Relaxed surfaces of Hf2Ta4Rh5Ir2Sb7 (P1)

Miller indices refer to the conventional cell with roughly a = 7.6 Å, b = 7.6 Å, c = 7.6 Å, alpha = 99.7°, beta = 99.5°, gamma = 99.6°. A slab's termination, or an adsorbate's site, needn't be the most stable one. Unless it was free, the lattice is the bulk crystal's, which may come from another functional.

A (1-32) slab (10 Hf, 10 Ir, 25 Rh, 35 Sb and 20 Ta atoms), relaxed in r2SCAN with the first 20 atoms held:
100
Lattice="10.7141 0 0 3.6001 17.6888 0 0 0 24.1477" pbc="T T F"
Rh 2.607 0.081 11.879
Sb 12.46 12.604 11.908
Ta 3.534 2.486 12.037
Rh 2.754 7.632 12.023
Sb 8.99 10.164 12.018
Ta 10.715 0.05 12.068
Ir 6.08 2.356 12.08
Sb 8.785 2.674 12.127
Rh 10.022 4.985 12.064
Sb 1.875 5.067 12.08
Sb 5.459 7.445 12.061
Hf 10.734 7.578 12.075
Rh 6.249 10.016 12.074
Ta 3.609 10.083 12.054
Hf 7.14 12.62 12.109
Sb 5.421 15.22 12.122
Ta 10.757 15.158 12.08
Rh 13.399 15.186 12.094
Sb 8.862 17.538 12.147
Ir 9.828 12.752 12.269
Sb 5.436 7.506 7.372
Sb 12.557 12.323 7.428
Sb 8.956 10.064 7.484
Sb 5.519 14.946 7.498
Sb 9.208 17.525 7.464
Sb 1.832 4.985 7.559
Sb 8.906 2.597 7.739
Hf 10.649 7.582 7.75
Hf 3.665 2.488 7.784
Rh 6.231 2.645 7.829
Ta 7.14 5.086 7.803
Ta 3.604 10.076 7.83
Rh 6.228 10.144 7.817
Ir 13.292 14.88 7.773
Ta 10.784 14.991 7.847
Rh 6.566 17.533 7.831
Rh 9.758 5.096 7.884
Ir 2.71 7.644 7.893
Ta 7.267 12.609 7.871
Rh 9.821 12.669 7.855
Sb 1.718 1.199 9.695
Rh 6.178 6.396 9.697
Ta 3.564 6.37 9.837
Ta 7.108 8.833 9.807
Hf 3.596 13.883 9.829
Ta 7.229 16.406 9.819
Sb 12.649 16.493 9.796
Hf 7.099 1.219 9.861
Rh 2.706 3.77 9.908
Ta 10.752 3.791 9.865
Ir 9.678 8.682 9.879
Sb 12.347 8.972 9.916
Rh 2.88 11.26 9.884
Sb 5.432 11.382 9.927
Rh 6.375 13.885 9.872
Rh 9.915 16.288 9.886
Ir 9.812 1.373 10.042
Sb 5.404 3.877 10.001
Sb 8.817 6.212 10.034
Sb 9.03 13.791 9.972
Sb 1.841 1.169 14.135
Sb 5.407 3.871 14.149
Sb 8.879 6.267 14.083
Rh 2.603 11.464 14.107
Rh 9.913 1.316 14.199
Sb 12.599 16.517 14.225
Hf 7.121 1.283 14.333
Rh 2.697 3.672 14.251
Ta 10.75 3.773 14.288
Hf 3.546 6.311 14.33
Rh 9.863 8.83 14.272
Sb 1.878 8.931 14.321
Ta 7.198 8.861 14.294
Ta 10.693 11.42 14.313
Ir 6.113 13.688 14.295
Ta 3.549 13.884 14.257
Sb 8.765 14.065 14.323
Rh 10.029 16.349 14.262
Ir 6.266 6.414 14.423
Sb 5.235 11.191 14.356
Ir 2.795 0.074 16.208
Rh 9.767 5.091 16.231
Ta 10.698 7.482 16.242
Ta 3.601 2.422 16.285
Rh 6.182 2.614 16.342
Ta 7.134 5.059 16.314
Rh 6.487 9.918 16.311
Rh 9.822 12.716 16.297
Ta 10.767 15.204 16.299
Rh 13.402 15.227 16.277
Hf 0.179 0.03 16.405
Ir 2.488 7.331 16.35
Hf 7.138 12.548 16.39
Sb 12.496 12.705 16.415
Sb 9.011 2.465 16.624
Sb 5.44 15.128 16.621
Sb 1.794 4.76 16.689
Sb 9.147 9.989 16.66
Sb 9.1 17.564 16.698
Sb 5.356 7.373 16.754

A (-111) slab (6 Hf, 6 Ir, 15 Rh, 21 Sb and 12 Ta atoms), relaxed in r2SCAN with the first 27 atoms held:
60
Lattice="9.7876 0 0 -2.9317 9.3478 0 0 0 29.6049" pbc="T T F"
Rh 6.948 2.045 12.035
Ta 6.873 7.29 12.015
Sb -0.013 8.155 12.534
Ir 2.719 4.1 12.619
Ta 2.947 9.138 12.72
Rh -1.082 5.731 13.035
Sb 8.87 0.681 13.056
Hf 1.941 1.685 13.368
Sb 4.877 2.695 13.507
Rh 4.896 7.731 13.818
Ta 7.815 3.462 14.027
Ir 4.041 0.38 14.441
Sb 0.855 4.524 14.437
Hf 3.91 5.337 14.657
Sb 6.922 6.285 14.956
Rh -0.072 2.06 15.208
Sb 2.792 8.005 15.574
Rh 5.909 3.826 15.751
Ta 5.794 9.028 15.953
Sb 1.979 0.544 16.225
Ta 4.902 1.534 16.55
Rh 2.044 5.636 16.57
Sb 7.803 2.399 17.069
Ir -2.184 7.692 17.154
Ta 0.976 3.382 17.255
Sb 3.967 4.273 17.591
Rh 3.802 9.323 17.57
Rh -0.416 8.082 7.757
Ir 7.651 0.654 8.225
Sb 1.563 6.332 8.267
Sb 6.929 8.666 8.516
Hf 3.98 7.753 9.015
Rh 0.065 4.326 9.495
Ta 3.098 0.121 9.641
Ta -1.016 6.697 9.633
Sb 5.657 1.126 9.845
Ir 6.171 6.415 9.918
Hf 8.859 1.752 10.156
Sb 2.05 2.652 10.31
Rh 1.932 7.834 10.719
Sb 7.612 4.383 10.992
Rh 1.015 0.18 11.194
Ta 0.971 5.437 11.441
Sb 3.98 6.262 11.649
Hf 6.832 5.265 17.943
Sb -0.053 6.3 17.984
Rh 2.915 1.994 18.307
Ta 2.914 7.093 18.588
Ir -0.822 3.932 18.961
Sb 5.77 8.108 19.058
Hf -1.096 8.941 19.213
Sb 4.868 0.58 19.61
Rh 4.774 5.609 19.66
Sb 0.848 2.151 20.177
Rh 0.924 7.379 20.164
Ta 3.959 3.303 20.409
Sb 6.962 4.372 20.915
Ta 0.034 5.084 20.906
Sb 2.879 6.087 21.511
Rh 2.077 3.644 21.9

A (01-1) slab (4 Hf, 4 Ir, 10 Rh, 14 Sb and 8 Ta atoms), relaxed in r2SCAN with the first 17 atoms held:
40
Lattice="7.5834 0 0 2.5156 9.4398 0 0 0 25.8939" pbc="T T F"
Ta 2.524 1.322 10.848
Sb 7.623 6.043 10.908
Rh 6.309 8.444 10.871
Rh 2.604 6.529 11.514
Sb 3.59 4.044 11.691
Ta 8.874 8.781 11.683
Ir 6.083 4.455 12.449
Ta 4.999 6.762 12.452
Sb 7.613 2.205 12.598
Rh 2.557 2.158 13.296
Sb 6.35 9.371 13.338
Rh 6.403 0.312 14.124
Sb 2.447 7.278 14.099
Hf 5.049 2.688 14.156
Sb 6.393 5.389 14.949
Ta 1.255 0.648 14.957
Rh 4.958 7.729 14.954
Sb 5.107 4.648 7.477
Rh 3.82 6.896 7.659
Sb 1.237 2.704 8.404
Hf 6.32 7.362 8.444
Rh 7.655 5.127 8.472
Sb 5.063 0.605 9.049
Rh 3.719 3.03 9.249
Ta 2.582 5.373 9.172
Sb 3.761 8.182 9.895
Hf 6.25 3.373 9.983
Ir 7.58 1.031 10.193
Sb 2.492 3.489 15.62
Hf 7.528 8.142 15.858
Ir 8.914 5.832 16.077
Ta 3.813 6.111 16.618
Rh 5.022 3.768 16.678
Sb 6.375 1.369 16.766
Rh 1.345 1.826 17.249
Ta 7.553 4.118 17.364
Sb 4.718 8.678 17.62
Ta 3.691 2.052 18.013
Ir 7.266 9.211 18.11
Sb 8.193 6.635 18.549

A (20-1) slab (6 Hf, 6 Ir, 15 Rh, 21 Sb and 12 Ta atoms), relaxed in r2SCAN with the first 20 atoms held:
60
Lattice="7.5713 0 0 -3.7422 15.3282 0 0 0 24.0797" pbc="T T F"
Sb 2.51 4.564 11.075
Sb -1.171 6.572 11.097
Sb 2.533 8.706 11.097
Sb -1.169 10.885 11.125
Sb -1.364 15.281 11.213
Sb 6.39 2.065 11.263
Sb 2.625 13.203 11.338
Ir 1.431 2.327 11.953
Rh 5.056 4.313 11.988
Rh 5.097 8.786 12.041
Rh 1.109 15.308 12.005
Rh -2.373 12.951 12.059
Rh 1.32 10.931 12.15
Ir 1.251 6.66 12.277
Ta 3.797 2.196 12.905
Ta 3.849 10.931 12.95
Hf 0.053 4.407 12.973
Hf 3.827 6.558 12.952
Ta -0.001 8.758 13.004
Ta 0.052 13.099 12.968
Sb 3.891 2.131 7.628
Sb 3.86 11.034 7.583
Sb 0.039 0.048 7.718
Sb 0.049 13.124 7.681
Sb 3.571 6.531 7.882
Sb 0.121 8.544 7.947
Sb 0.072 4.5 7.963
Rh 2.611 4.198 8.495
Rh -1.464 6.533 8.525
Ir 2.678 8.894 8.467
Rh -1.209 10.868 8.518
Rh 2.58 0.03 8.555
Rh 6.348 2.192 8.64
Ir 2.55 13.226 8.593
Ta 5.082 8.761 9.316
Ta 5.035 0.005 9.402
Ta 1.316 2.175 9.363
Ta 5.051 4.325 9.362
Hf 1.347 10.99 9.374
Hf -2.462 13.112 9.361
Sb -2.513 13.402 14.642
Sb 1.252 2.088 14.662
Sb 5.119 4.278 14.683
Sb 1.404 15.322 14.676
Sb 4.836 8.715 14.884
Sb 1.358 10.838 14.891
Sb 1.33 6.64 14.957
Rh -0.237 8.751 15.528
Ir 3.974 11.162 15.48
Rh 3.815 2.18 15.608
Rh 3.885 6.301 15.616
Rh 0.024 13.114 15.566
Rh 0.036 4.328 15.731
Ir -0.003 0.092 15.945
Ta 2.528 4.241 16.343
Ta -1.258 6.487 16.332
Ta -1.248 11.042 16.31
Ta 6.306 2.182 16.434
Hf 2.58 13.207 16.531
Hf -1.175 15.326 16.556

A (110) slab (6 Hf, 6 Ir, 15 Rh, 21 Sb and 12 Ta atoms), relaxed in r2SCAN with the first 27 atoms held:
60
Lattice="7.5885 0 0 0.0235 11.5702 0 0 0 29.7156" pbc="T T F"
Sb 1.293 5.794 11.877
Ir 2.344 10.678 12.226
Ta 3.821 4.139 12.411
Sb 7.401 9.979 12.412
Rh 1.314 3.252 12.764
Sb 6.332 2.333 13.034
Ta 2.505 8.309 13.166
Rh 0.028 7.519 13.545
Ta 1.262 0.828 13.84
Sb 5.013 6.622 13.895
Rh 6.477 11.542 14.304
Sb 3.891 10.859 14.384
Hf 7.563 4.933 14.485
Ir 5.082 4.027 14.624
Sb 2.538 3.397 15.216
Ta 6.367 9.102 15.178
Rh 3.821 8.478 15.417
Hf 5.052 1.664 15.855
Sb 1.405 7.372 15.877
Rh 2.479 0.841 16.186
Sb 0.01 0.019 16.602
Ir 1.061 4.903 16.952
Sb 6.117 4.205 17.138
Ta 2.562 9.934 17.137
Rh 0.054 9.048 17.49
Sb 5.072 8.128 17.76
Ta 1.222 2.534 17.892
Sb 1.153 4.05 7.607
Ir 3.588 4.96 7.695
Sb 0.204 8.165 8.365
Ta 3.798 2.596 8.604
Rh 1.378 1.724 8.935
Sb 6.233 0.861 9.029
Ta 2.492 6.641 9.17
Rh 0.175 5.701 9.546
Sb 5.2 5.097 9.711
Hf 1.354 10.669 9.698
Ir 6.505 9.829 9.96
Ta 0.062 3.253 10.417
Sb 3.845 9.144 10.406
Rh 5.064 2.7 10.721
Hf 6.344 7.458 11.093
Sb 2.688 1.536 11.186
Rh 3.758 6.599 11.501
Rh 6.343 1.754 18.297
Ta 0.053 6.743 18.544
Sb 3.736 0.811 18.699
Sb 2.748 5.116 19.042
Rh 5.31 5.787 19.089
Ir 3.84 9.806 19.315
Hf 6.384 10.674 19.293
Ta 4.914 3.278 19.868
Rh 2.3 2.689 20.042
Ta 0.08 4.236 20.084
Sb 1.256 9.233 20.077
Hf 3.789 7.52 20.527
Rh 1.183 6.537 20.671
Sb 7.553 1.384 20.809
Sb 6.181 6.253 21.676
Rh 6.21 3.516 21.849

A (11-1) slab (6 Hf, 6 Ir, 15 Rh, 21 Sb and 12 Ta atoms), relaxed in r2SCAN with the first 29 atoms held:
60
Lattice="9.7692 0 0 2.9451 9.3436 0 0 0 29.6764" pbc="T T F"
Sb 1.967 2.456 11.779
Ir 6.809 3.874 12.046
Ta 1.996 5.552 11.998
Ir 3.898 0.654 12.318
Sb 11.794 8.656 12.39
Ta 8.768 2.371 12.699
Sb 8.744 5.515 12.848
Rh 3.969 6.929 13.085
Hf 8.817 8.512 13.319
Sb 5.678 2.176 13.711
Rh 10.606 3.926 13.714
Ta 5.889 5.33 13.975
Sb 5.861 8.493 14.315
Rh 7.819 0.694 14.485
Sb 2.984 5.065 14.84
Rh 7.802 6.746 15.124
Hf 2.944 8.259 15.267
Sb 9.923 2.052 15.527
Rh 5.073 3.667 15.781
Ta 9.764 5.112 15.847
Sb 9.783 8.204 16.324
Ta 6.867 1.956 16.544
Ir 1.911 0.277 16.591
Sb 6.896 5.06 16.936
Ir 11.715 6.401 16.864
Ta 6.815 8.119 17.245
Sb 3.846 1.919 17.393
Rh 8.841 3.333 17.631
Hf 3.919 4.916 17.865
Ir 11.549 7.915 7.791
Sb 1.012 0.162 8.06
Sb 10.313 5.751 8.898
Hf 10.591 2.901 8.962
Rh 5.452 7.687 9.371
Ta 3.014 7.047 9.643
Ta 10.568 9.187 9.58
Sb 7.785 2.733 9.707
Rh 2.816 4.341 10.006
Sb 7.856 8.735 10.159
Rh 9.751 1.022 10.638
Hf 4.921 2.47 10.653
Sb 5.112 5.561 10.922
Rh 10.003 7.238 11.199
Ta 4.883 8.758 11.367
Sb 3.688 7.935 18.247
Rh 5.736 0.327 18.253
Ta 1.028 1.748 18.589
Sb 10.692 4.868 18.95
Rh 5.905 6.491 18.952
Sb 7.876 1.515 19.528
Rh 2.969 3.136 19.602
Hf 7.823 4.691 19.753
Sb 8.165 7.683 20.076
Rh 0.317 0.132 20.292
Ta 4.866 1.603 20.281
Ta 5.195 7.886 20.885
Sb 4.712 4.992 21.001
Ir 6.518 3.089 21.278
Sb 2.056 1.56 21.633
Rh 6.981 9.167 21.922
